Relaxed surfaces of SnZnF6 (R-3)

Miller indices refer to the conventional cell with roughly a = 5.2 Å, c = 13.9 Å. A slab's termination, or an adsorbate's site, needn't be the most stable one. Unless it was free, the lattice is the bulk crystal's, which may come from another functional.

A (01-12) slab (12 F, 2 Sn and 2 Zn atoms), relaxed in r2SCAN:
16
Lattice="5.1365 0 0 0 5.5115 0 0 0 21.7333" pbc="T T F"
F 0.608 0.648 7
F 4.006 2.398 8.437
F 3.496 5.118 8.465
Sn 5.094 0.758 8.769
Zn 2.596 3.535 9.227
F 1.478 1.913 9.37
F 0.948 4.629 9.361
F 4.457 0.894 10.658
F 3.248 3.673 11.075
F 1.09 2.654 12.364
F 1.62 5.449 12.373
Zn 5.109 1.032 12.506
Sn 2.61 3.809 12.964
F 3.699 2.169 13.296
F 4.209 4.961 13.268
F 1.96 3.919 14.734

A (01-12) slab with CO added as an adsorbate (1 C, 12 F, 1 O, 2 Sn and 2 Zn atoms), relaxed in r2SCAN with the first 9 atoms held:
18
Lattice="5.1365 0 0 0 5.5115 0 0 0 21.7333" pbc="T T F"
F 0.608 0.648 5.75
F 4.006 2.398 7.187
F 3.496 5.118 7.215
Sn 5.094 0.758 7.519
Zn 2.596 3.535 7.977
F 1.478 1.913 8.12
F 0.948 4.629 8.111
F 4.457 0.894 9.408
F 3.248 3.673 9.825
F 0.906 2.779 10.97
F 1.527 5.502 10.983
Zn 5.016 1.095 11.337
Sn 2.447 3.86 11.62
F 3.44 2.186 12.045
F 4.038 4.974 12.041
F 1.712 3.996 13.381
C 0.531 1.211 13.529
O 0.692 1.229 14.637
